Relaxed structures: amorphous Co70Hf18Fe12

A learned potential made each cell by melting and quenching, and DFT then relaxed it at 0 K.

A cell of the glass, with its volume free (70 Co, 12 Fe and 18 Hf atoms), relaxed in r2SCAN:
100
Lattice="10.8536 0 0 0 10.8536 0 0 0 10.8536" pbc="T T T"
Co 4.566 0.502 0.037
Co 6.756 4.726 0.138
Hf 2.291 3.172 0.15
Co 2.019 0.456 0.498
Fe 10.546 1.997 0.523
Co 5.71 8.927 0.704
Hf 1.369 8.49 0.801
Co 5.194 6.439 1.079
Co 10.612 10.515 1.141
Co 8.791 3.973 1.324
Co 8.511 1.308 1.414
Co 6.55 2.686 1.447
Fe 2.511 5.82 1.437
Co 8.237 9.604 1.351
Co 4.654 4.256 1.475
Co 10.617 6.211 1.48
Hf 7.752 6.978 1.62
Co 4.01 1.926 1.686
Co 3.667 7.948 1.79
Co 0.448 3.99 1.85
Fe 3.607 10.26 2.027
Co 1.165 1.611 2.385
Co 10.053 8.276 2.435
Hf 6.238 0.235 2.465
Co 2.788 3.709 2.728
Co 6.687 4.853 2.826
Co 1.319 10.2 2.919
Co 5.713 8.4 3.012
Co 9.875 2.391 3.148
Co 1.522 7.686 3.193
Co 7.614 2.771 3.429
Hf 9.504 10.638 3.425
Co 5.135 3.141 3.613
Co 1.358 5.485 3.571
Hf 4.198 6.01 3.604
Hf 9.489 5 3.724
Co 7.919 8.557 3.829
Hf 3.172 1.294 4.02
Co 3.326 8.92 4.054
Co 1.006 3.216 4.158
Co 7.235 6.378 4.526
Co 10.411 7.362 4.591
Co 5.005 10.342 4.645
Co 6.279 1.411 4.793
Co 0.435 0.864 4.959
Co 3.079 4.049 5.039
Co 1.048 9.271 5.023
Co 8.65 1.444 5.107
Co 5.654 4.755 5.318
Co 2.435 6.978 5.329
Co 7.366 10.186 5.587
Co 10.136 3.122 5.658
Hf 5.314 7.943 5.707
Co 9.713 9.853 5.869
Co 2.907 10.791 6.025
Fe 8.443 7.889 6.051
Hf 0.848 5.209 6.152
Hf 7.727 3.691 6.271
Hf 4.712 2.358 6.468
Co 9.251 5.732 6.489
Hf 1.701 2.316 6.69
Co 2.592 8.643 6.809
Co 0.094 7.775 6.898
Co 7.054 1.382 7.004
Co 6.779 6.203 7.005
Fe 5.212 10.39 6.988
Hf 4.014 5.338 7.216
Co 0.87 10.361 7.202
Hf 9.706 1.122 7.439
Fe 6.898 8.66 7.691
Co 10.174 3.696 7.919
Co 2.066 6.6 8.108
Co 4.155 8.227 8.315
Fe 9.652 9.325 8.294
Co 5.99 3.95 8.417
Co 8.687 7.255 8.412
Co 7.603 10.703 8.493
Hf 3.046 0.244 8.64
Co 1.638 4.314 8.65
Co 10.599 6.01 8.556
Co 3.533 2.881 8.682
Co 8.221 4.94 8.669
Fe 5.631 1.301 8.82
Fe 1.31 8.555 8.948
Fe 0.718 2.033 9.168
Co 5.539 9.726 9.319
Hf 6.124 6.73 9.514
Co 0.531 10.6 9.703
Hf 8.071 2.602 9.781
Co 4.112 4.955 10.037
Co 7.705 8.811 10.053
Co 9.144 0.01 10.243
Fe 3.302 7.069 10.183
Co 10.419 4.113 10.279
Co 1.158 5.955 10.391
Fe 5.16 2.88 10.489
Co 9.043 6.023 10.513
Co 3.544 9.307 10.52
Co 9.893 8.298 10.607
Co 6.878 0.313 10.766

A cell of the glass, with its volume free (70 Co, 12 Fe and 18 Hf atoms), relaxed in r2SCAN:
100
Lattice="10.8373 0 0 0 10.8373 0 0 0 10.8373" pbc="T T T"
Co 8.817 6.972 0.023
Hf 2.742 2.362 0.133
Co 4.639 6.877 0.131
Co 0.472 6.629 0.404
Co 8.285 9.281 0.548
Hf 10.485 2.197 0.785
Co 9.741 4.8 0.8
Co 3.322 10.556 0.781
Co 4.023 4.626 1.044
Hf 6.949 5.374 1.039
Co 7.848 0.808 1.203
Co 1.446 4.485 1.167
Co 5.642 2.978 1.315
Co 6.499 8.038 1.312
Co 2.538 6.665 1.519
Co 10.052 10.462 1.621
Co 5.743 10.265 1.681
Fe 3.953 8.524 1.774
Co 1.35 9.255 1.79
Co 1.442 0.746 2.203
Co 4.173 1.351 2.228
Co 8.3 3.102 2.175
Hf 9.602 7.856 2.248
Co 4.884 6.341 2.539
Co 2.579 2.923 2.744
Co 0.408 5.934 2.814
Co 7.934 9.942 2.978
Co 9.362 1.274 3.182
Co 9.003 5.224 3.158
Co 7.157 6.701 3.187
Fe 2.78 5.191 3.271
Hf 0.159 3.477 3.415
Co 4.633 3.703 3.416
Co 6.781 4.332 3.447
Hf 6.441 1.341 3.502
Co 1.323 7.987 3.608
Fe 5.728 8.646 3.593
Hf 3.478 10.339 3.815
Fe 3.497 7.502 4.099
Co 1.65 1.459 4.29
Hf 10.826 10.121 4.287
Co 7.989 8.18 4.542
Co 10.034 7.111 4.658
Co 4.068 1.813 4.81
Co 1.56 6.151 5.003
Hf 8.307 3.18 5.206
Hf 5.388 6.051 5.19
Co 8.538 0.487 5.279
Co 8.015 5.76 5.314
Co 6.579 9.931 5.437
Co 10.576 1.835 5.463
Co 5.65 3.529 5.55
Co 10.472 4.88 5.484
Hf 2.593 3.795 5.68
Co 2.526 9.089 5.682
Fe 4.748 8.493 6.07
Co 6.445 1.38 6.182
Co 9.099 9.079 6.187
Hf 0.595 8.083 6.612
Co 4.509 10.777 6.563
Hf 1.99 0.698 6.739
Fe 3.044 6.561 6.777
Co 7.043 7.883 6.771
Co 9.353 6.632 6.992
Co 10.238 0.02 7.107
Fe 4.334 2.254 7.182
Fe 0.226 3.05 7.339
Co 9.082 4.396 7.403
Co 1.021 5.299 7.446
Co 8.669 1.905 7.525
Co 4.531 4.664 7.526
Fe 6.963 5.623 7.466
Co 7.793 10.53 7.499
Co 6.671 3.298 7.797
Fe 5.049 6.952 8.148
Co 5.85 9.353 8.163
Co 2.504 3.133 8.321
Hf 3.188 8.913 8.315
Fe 5.976 0.977 8.477
Hf 8.932 8.362 8.729
Co 0.823 9.908 8.732
Co 0.955 7.466 8.964
Co 3.502 0.657 9.052
Co 0.808 1.567 9.086
Fe 10.288 5.736 9.174
Co 9.593 3.215 9.317
Co 4.723 3.002 9.482
Co 8.005 5.165 9.48
Hf 9.375 0.343 9.641
Hf 2.785 5.615 9.561
Co 5.614 5.059 9.66
Co 6.68 7.455 9.793
Co 0.826 3.937 9.85
Co 6.885 10.344 10.039
Hf 7.398 2.687 10.326
Co 4.861 9.159 10.386
Co 2.331 8.362 10.711
Co 10.659 8.844 10.682
Co 5.212 1.002 10.831
Co 1.178 10.832 10.794

A cell of the glass, with its volume free (70 Co, 12 Fe and 18 Hf atoms), relaxed in r2SCAN:
100
Lattice="10.8668 0 0 0 10.8668 0 0 0 10.8668" pbc="T T T"
Co 1.856 1.101 0.194
Co 4.894 4.846 0.23
Co 6.248 6.832 0.156
Fe 3.075 9.772 0.268
Hf 6.265 1.907 0.396
Co 8.155 8.455 0.381
Co 3.375 3.076 0.528
Co 8.815 2.576 0.568
Fe 10.104 6.928 0.569
Hf 0.708 3.623 0.684
Co 7.196 4.51 0.901
Co 2.879 5.738 0.867
Co 10.46 0.908 0.986
Co 1.695 7.953 1.047
Co 10.283 9.34 0.991
Co 4.309 7.94 1.255
Co 8.031 6.485 1.782
Co 1.35 10.403 1.829
Hf 8.065 10.781 2.034
Co 5.29 3.454 2.109
Co 9.362 4.584 2.07
Co 0.702 5.876 2.113
Co 6.613 8.329 2.144
Co 5.28 10.182 2.122
Hf 3.647 1.314 2.339
Co 1.18 1.876 2.635
Hf 5.216 5.943 2.606
Co 9.725 2.198 2.745
Co 7.528 2.726 2.657
Co 2.779 4.315 2.666
Co 3.059 9.326 2.725
Co 2.736 6.949 2.94
Co 8.893 8.423 2.919
Co 10.441 10.783 3.242
Co 7.247 4.871 3.445
Co 6.058 1.131 3.476
Co 0.321 3.954 3.563
Hf 0.5 8.289 3.555
Co 4.857 8.111 3.731
Co 9.443 6.176 4.054
Co 4.723 3.781 4.234
Co 2.151 0.228 4.275
Co 7.256 7.224 4.259
Co 6.874 9.589 4.252
Fe 4.521 10.311 4.374
Fe 2.444 3.025 4.532
Fe 8.932 3.729 4.464
Fe 8.299 1.157 4.581
Co 1.08 5.785 4.566
Co 6.577 2.857 5.033
Co 2.711 8.597 4.953
Co 9.178 9.845 4.982
Co 4.299 1.605 5.187
Hf 10.834 1.737 5.167
Hf 3.456 6.036 5.231
Co 0.701 9.983 5.705
Hf 6.783 5.301 6.02
Fe 10.171 5.14 6.214
Co 0.553 7.309 6.173
Hf 6.339 0.352 6.326
Hf 5.368 8.232 6.297
Fe 2.3 1.501 6.434
Co 1.413 3.985 6.419
Co 3.429 10.32 6.424
Co 8.51 2.759 6.492
Hf 8.655 7.853 6.667
Hf 4.135 3.697 6.903
Co 2.623 8.229 7.278
Co 10.55 2.717 7.529
Co 4.462 6.128 7.501
Hf 9.119 0.293 7.628
Co 6.464 2.767 7.598
Co 0.703 0.507 7.688
Fe 1.927 5.946 7.732
Co 0.244 9.037 7.722
Co 4.291 1.185 7.794
Co 8.714 4.742 7.965
Co 7.328 9.519 8.357
Co 4.761 9.797 8.357
Fe 10.386 6.642 8.483
Co 6.313 7.5 8.584
Fe 2.487 10.259 8.788
Hf 2.121 2.414 8.927
Co 0.322 4.436 8.854
Co 6.454 0.871 8.958
Co 8.287 2.636 9.118
Hf 6.317 4.938 9.063
Co 4.724 2.937 9.363
Co 3.092 4.771 9.429
Fe 9.442 8.885 9.361
Co 8.294 6.773 9.563
Hf 3.762 7.404 9.623
Co 10.416 1.923 9.709
Co 1.048 8.282 9.728
Co 0.319 10.547 9.899
Co 4.116 0.783 10.188
Co 8.534 0.179 10.302
Co 1.138 6.032 10.294
Co 9.289 4.764 10.381
Hf 5.979 9.611 10.6

A cell of the glass, with its volume free (70 Co, 12 Fe and 18 Hf atoms), relaxed in r2SCAN:
100
Lattice="10.8474 0 0 0 10.8474 0 0 0 10.8474" pbc="T T T"
Co 7.046 5.675 0.064
Co 6.059 8.256 0.158
Co 8.337 7.609 0.303
Co 0.048 7.527 0.443
Hf 4.283 5.923 0.487
Co 5.747 10.59 0.566
Fe 1.803 2.904 0.729
Hf 9.897 9.822 0.677
Co 3.848 8.66 0.781
Hf 8.175 3.334 0.929
Co 1.649 9.419 0.909
Co 9.522 5.589 0.967
Co 7.995 0.736 1.342
Co 10.289 1.579 1.546
Co 4.045 3.285 1.47
Co 5.974 2.036 1.638
Hf 3.553 0.58 1.703
Co 2.14 7.104 1.677
Fe 7.409 9.371 1.796
Co 5.991 4.676 1.999
Co 6.621 6.987 2.122
Fe 10.785 3.717 2.222
Co 2.351 4.887 2.296
Co 1.001 0.252 2.524
Fe 8.933 7.793 2.628
Co 5.193 9.113 2.564
Co 8.236 5.264 2.814
Co 0.219 8.803 2.928
Co 2.304 2.675 3.043
Hf 0.114 6.254 3.031
Co 6.494 0.339 3.086
Co 4.417 6.799 3.107
Fe 8.781 2.246 3.405
Hf 2.689 9.036 3.369
Co 4.321 4.408 3.584
Co 6.772 3.275 3.733
Hf 9.22 10.523 3.701
Co 4.748 2.078 3.86
Co 0.177 1.839 4.179
Co 9.609 4.188 4.344
Co 6.343 5.585 4.27
Fe 2.39 6.198 4.34
Fe 2.606 0.876 4.415
Hf 6.736 8.404 4.437
Co 4.686 10.6 4.353
Co 1.149 4.116 4.494
Co 8.541 6.406 4.844
Co 9.76 8.365 5
Co 3.165 3.278 5.24
Co 1.352 8.1 5.2
Co 4.154 8.208 5.22
Fe 0.739 10.357 5.244
Hf 6.952 1.173 5.576
Co 5.627 3.569 5.85
Hf 4.196 5.713 6.037
Hf 0.032 6.077 6.088
Co 10.626 3.122 6.214
Co 3.054 10.182 6.233
Co 9.836 0.732 6.258
Co 4.364 1.367 6.284
Co 5.659 9.943 6.264
Co 6.799 6.323 6.446
Fe 1.732 1.847 6.498
Hf 8.203 4.065 6.608
Co 1.875 4.625 6.955
Co 10.676 8.741 7.144
Hf 8.069 9.333 7.064
Fe 5.399 7.937 7.271
Co 8.827 6.718 7.44
Fe 3.83 3.377 7.572
Hf 2.457 8.001 7.563
Co 1.243 10.704 7.715
Co 7.967 1.058 8.079
Co 6.005 2.473 8.078
Co 10.17 2.092 8.216
Co 10.409 4.483 8.243
Co 3.236 1.216 8.392
Hf 5.903 5.172 8.582
Co 1.474 3.054 8.711
Co 3.055 5.609 8.729
Co 0.357 6.733 8.675
Hf 5.482 10.481 8.68
Fe 9.871 10.541 8.672
Co 7.065 7.621 8.99
Co 8.135 3.389 9.163
Co 9.439 8.188 9.237
Co 4.527 7.75 9.357
Co 0.775 9.081 9.462
Co 9.001 5.707 9.567
Co 3.14 9.952 9.73
Co 3.48 3.634 9.898
Co 7.755 9.961 10
Hf 1.16 0.826 10.214
Co 9.149 1.306 10.216
Co 6.796 1.492 10.178
Co 2.32 7.542 10.191
Co 4.364 1.554 10.365
Co 10.45 3.249 10.394
Co 5.753 3.571 10.593
Hf 1.123 5.274 10.672
